Relaxed structures from a DFT study of the aqueous cleavage of the Si-H bond of Si(BH3⁻)(SiH3)(OH)-H (a cluster model of silicon with boron) by HF2⁻; 3 further explicit waters

They can include metastable forms and fragments. Learned potentials proposed many of the starting structures.

The reactants' complex (1 B, 2 F, 15 H, 4 O and 2 Si atoms, charge -2, singlet), relaxed in B3LYP-D4 in a continuum of water:
24
pbc="F F F"
B -1.085 -1.739 1.206
Si 0.674 -1.837 0.256
O 0.936 -0.664 -0.959
Si 2.569 -1.559 1.636
H 0.937 -3.163 -0.415
F -1.181 -0.32 -2.595
F -2.296 1.53 -1.833
O -1.664 1.576 0.806
O -0.17 3.267 -2.12
O 1.025 1.914 0.059
H -1.209 -2.764 1.887
H -1.106 -0.757 1.96
H -1.997 -1.669 0.374
H 0.176 -0.546 -1.575
H 3.873 -1.545 0.907
H 2.517 -0.288 2.417
H 2.662 -2.662 2.64
H -1.728 0.556 -2.24
H -1.96 1.535 -0.132
H -1.586 0.643 1.089
H 0.366 2.871 -1.398
H -0.989 2.728 -2.098
H 1.111 1.011 -0.328
H 0.126 1.884 0.458

The products' complex (1 B, 2 F, 15 H, 4 O and 2 Si atoms, charge -2, singlet), relaxed in B3LYP-D4 in a continuum of water:
24
pbc="F F F"
B -1.99 -1.408 -0.972
Si -0.27 -0.702 -1.665
O 0.302 0.745 -1.066
Si 1.639 -2.111 -1.563
H 0.223 -0.708 2.178
F -1.016 2.303 0.449
F -0.369 -0.411 -3.312
O 2.627 1.337 0.316
O 0.949 2.798 2.062
O -2.565 0.584 1.674
H -2.881 -0.569 -1.136
H -1.852 -1.675 0.227
H -2.251 -2.443 -1.594
H -0.288 1.337 -0.502
H 1.958 -2.494 -0.156
H 1.438 -3.388 -2.31
H 2.873 -1.482 -2.122
H 0.773 2.302 2.875
H 2.167 1.86 1.008
H 1.881 1.055 -0.261
H 0.972 -0.619 2.082
H 0.16 2.616 1.473
H -2.491 -0.188 1.083
H -1.991 1.263 1.23
